Relaxed structures: Fm-3m NaCl(100) on P63/mmc CuScO2(11-20)

4 cells of NaCl(100) on 1 of CuScO2(11-20), with [001] along [1-100]; the film is strained by +2.5% and +0.2% in the plane and −0.3% along its normal. The learned potential PET-MAD placed the film on the substrate, for up to three pairs of terminations. DFT then relaxed up to 6 Å on each side of the interface, with the rest of the substrate held and the rest of the film rigid, and the same atoms of each slab alone.

The interface (28 Cl, 24 Cu, 28 Na, 48 O and 24 Sc atoms), relaxed in r2SCAN+rVV10:
152
Lattice="5.5636 0 0 0 11.3781 0 0 0 50.4" pbc="T T F"
O 1.075 1.029 6.87
O 1.072 4.646 6.879
O 4.488 6.72 6.873
O 4.487 10.335 6.879
Cu 1.067 2.837 7.01
Sc 2.779 5.684 6.989
Cu 4.499 8.527 7.012
Sc 2.78 11.372 6.989
Sc 5.561 5.685 8.303
Sc 5.562 11.375 8.301
O 3.709 1.027 8.418
O 3.707 4.657 8.423
O 1.852 6.717 8.419
O 1.853 10.347 8.423
Cu 3.661 2.841 8.472
Cu 1.897 8.531 8.472
O 0.929 1.013 10.007
Cu 0.94 2.843 9.989
O 0.928 4.675 10.01
O 4.634 6.702 10.009
Cu 4.628 8.533 9.988
O 4.635 10.365 10.009
Sc 2.781 0.001 10.059
Sc 2.781 5.688 10.059
Sc 0 0 11.603
O 3.709 1.02 11.603
Cu 3.709 2.845 11.603
O 3.709 4.669 11.603
Sc 0 5.689 11.603
O 1.855 6.709 11.603
Cu 1.855 8.534 11.603
O 1.855 10.358 11.603
Sc 2.782 0 13.209
O 0.927 1.02 13.209
Cu 0.927 2.845 13.209
O 0.927 4.669 13.209
Sc 2.782 5.689 13.209
O 4.636 6.709 13.209
Cu 4.636 8.534 13.209
O 4.636 10.358 13.209
Sc 0 0 14.815
O 3.709 1.02 14.815
Cu 3.709 2.845 14.815
O 3.709 4.669 14.815
Sc 0 5.689 14.815
O 1.855 6.709 14.815
Cu 1.855 8.534 14.815
O 1.855 10.358 14.815
Sc 2.782 0 16.421
O 0.927 1.02 16.421
Cu 0.927 2.845 16.421
O 0.927 4.669 16.421
Sc 2.782 5.689 16.421
O 4.636 6.709 16.421
Cu 4.636 8.534 16.421
O 4.636 10.358 16.421
Sc 0 0 18.027
O 3.709 1.02 18.027
Cu 3.709 2.845 18.027
O 3.709 4.669 18.027
Sc 0 5.689 18.027
O 1.855 6.709 18.027
Cu 1.855 8.534 18.027
O 1.855 10.358 18.027
O 0.929 1.022 19.622
Cu 0.919 2.843 19.624
O 0.925 4.663 19.62
Sc 2.78 5.687 19.644
O 4.635 6.711 19.623
Cu 4.646 8.532 19.624
O 4.638 10.352 19.621
Sc 2.784 11.376 19.644
O 3.719 1.014 21.227
O 3.712 4.669 21.226
Sc 5.56 5.685 21.19
O 1.844 6.703 21.227
O 1.852 10.358 21.226
Sc 0.004 11.374 21.19
Cu 3.736 2.841 21.265
Cu 1.828 8.53 21.265
O 0.924 1.024 22.824
Cu 0.852 2.835 22.773
O 0.916 4.645 22.815
O 4.64 6.713 22.824
Cu 4.713 8.524 22.774
O 4.648 10.334 22.816
Sc 2.775 5.687 22.906
Sc 2.788 11.375 22.906
Cu 3.831 2.835 24.235
Cu 1.732 8.524 24.236
Sc 5.558 5.668 24.285
Sc 0.006 11.358 24.285
O 3.828 1.014 24.356
O 3.801 4.656 24.355
O 1.735 6.702 24.356
O 1.762 10.345 24.355
Na 2.779 5.647 26.391
Na 2.781 11.335 26.39
Cl 2.524 2.798 26.924
Cl 0.001 5.64 26.884
Cl 3.033 8.488 26.926
Cl 5.558 11.328 26.884
Na 5.316 2.795 27.031
Na 0.24 8.484 27.032
Cl 2.778 5.634 29.615
Cl 2.776 11.323 29.615
Na 2.7 2.789 29.667
Cl 5.484 2.788 29.704
Na 5.56 5.633 29.721
Cl 0.07 8.477 29.704
Na 2.854 8.478 29.667
Na 5.558 11.322 29.721
Cl 2.777 2.788 32.452
Na 5.559 2.788 32.452
Na 2.777 5.632 32.452
Cl 5.559 5.632 32.452
Cl 2.777 8.477 32.452
Na 5.559 8.477 32.452
Na 2.777 11.321 32.452
Cl 5.559 11.321 32.452
Na 2.777 2.788 35.219
Cl 5.559 2.788 35.219
Cl 2.777 5.632 35.219
Na 5.559 5.632 35.219
Na 2.777 8.477 35.219
Cl 5.559 8.477 35.219
Cl 2.777 11.321 35.219
Na 5.559 11.321 35.219
Cl 2.777 2.788 37.987
Na 5.559 2.788 37.987
Na 2.777 5.632 37.987
Cl 5.559 5.632 37.987
Cl 2.777 8.477 37.987
Na 5.559 8.477 37.987
Na 2.777 11.321 37.987
Cl 5.559 11.321 37.987
Cl 5.562 2.787 40.742
Cl 2.781 5.631 40.742
Cl 5.562 8.476 40.742
Cl 2.781 11.32 40.742
Na 2.79 2.795 40.773
Na 0.008 5.639 40.773
Na 2.79 8.484 40.773
Na 0.008 11.328 40.773
Na 0 2.79 43.469
Na 2.782 5.634 43.469
Na 0 8.479 43.469
Na 2.782 11.323 43.469
Cl 2.782 2.787 43.572
Cl 0 5.632 43.572
Cl 2.782 8.476 43.572
Cl 0 11.321 43.572

The strained slab of Fm-3m NaCl(100) alone (28 Cl and 28 Na atoms), relaxed in r2SCAN+rVV10:
56
Lattice="5.5636 0 0 0 11.3781 0 0 0 30.24" pbc="T T F"
Cl 2.783 2.777 6.772
Cl 0.001 5.622 6.771
Cl 2.78 8.469 6.769
Cl 5.562 11.313 6.768
Na 0 2.781 6.877
Na 2.782 5.63 6.876
Na 0 8.47 6.875
Na 2.781 11.321 6.872
Na 2.779 2.775 9.562
Cl 5.561 2.776 9.598
Cl 2.779 5.62 9.596
Na 5.562 5.622 9.56
Na 2.778 8.466 9.557
Cl 5.557 8.463 9.592
Cl 2.776 11.311 9.594
Na 5.559 11.307 9.558
Cl 2.775 2.775 12.352
Na 5.557 2.775 12.352
Na 2.775 5.619 12.352
Cl 5.557 5.619 12.352
Cl 2.775 8.464 12.352
Na 5.557 8.464 12.352
Na 2.775 11.309 12.352
Cl 5.557 11.309 12.352
Na 2.775 2.775 15.119
Cl 5.557 2.775 15.119
Cl 2.775 5.619 15.119
Na 5.557 5.619 15.119
Na 2.775 8.464 15.119
Cl 5.557 8.464 15.119
Cl 2.775 11.309 15.119
Na 5.557 11.309 15.119
Cl 2.775 2.775 17.887
Na 5.557 2.775 17.887
Na 2.775 5.619 17.887
Cl 5.557 5.619 17.887
Cl 2.775 8.464 17.887
Na 5.557 8.464 17.887
Na 2.775 11.309 17.887
Cl 5.557 11.309 17.887
Cl 5.56 2.774 20.642
Cl 2.779 5.619 20.642
Cl 5.56 8.463 20.642
Cl 2.779 11.308 20.642
Na 2.788 2.782 20.673
Na 0.006 5.627 20.673
Na 2.788 8.471 20.673
Na 0.006 11.316 20.673
Na 5.562 2.777 23.369
Na 2.78 5.622 23.369
Na 5.562 8.466 23.369
Na 2.78 11.311 23.369
Cl 2.78 2.775 23.472
Cl 5.561 5.619 23.472
Cl 2.78 8.464 23.472
Cl 5.561 11.308 23.472
